Relaxed structures from a DFT study of gaseous VO(OMe); name: methoxooxovanadium

They can include metastable forms and fragments. An ion may have rearranged or come apart. Learned potentials proposed many of the starting structures.

The neutral form of VO(OMe) (1 C, 3 H, 2 O and 1 V atoms, triplet), relaxed in ωB97X-D3(BJ):
7
pbc="F F F"
V -0.238 -1.756 1.046
O -0.769 -3.256 1.15
C 0.204 1.038 -0.466
O 0.104 -0.097 0.338
H -0.626 1.727 -0.271
H 1.142 1.57 -0.266
H 0.183 0.773 -1.53

The cation of VO(OMe) (1 C, 3 H, 2 O and 1 V atoms, charge +1, doublet), relaxed in ωB97X-D3(BJ):
7
pbc="F F F"
V 0.259 -1.103 1.731
O -0.19 -2.487 1.251
C -0.031 0.744 -0.674
O 0.223 0.187 0.624
H -0.77 1.535 -0.551
H 0.908 1.161 -1.041
H -0.399 -0.036 -1.34

The anion of VO(OMe) (1 C, 3 H, 2 O and 1 V atoms, charge -1, quartet), relaxed in ωB97X-D3(BJ):
7
pbc="F F F"
V 0.213 -1.275 1.644
O -0.342 -2.817 1.749
C 0.019 0.827 -0.703
O 0.302 0.218 0.498
H -1.01 1.228 -0.734
H 0.698 1.678 -0.893
H 0.119 0.141 -1.561
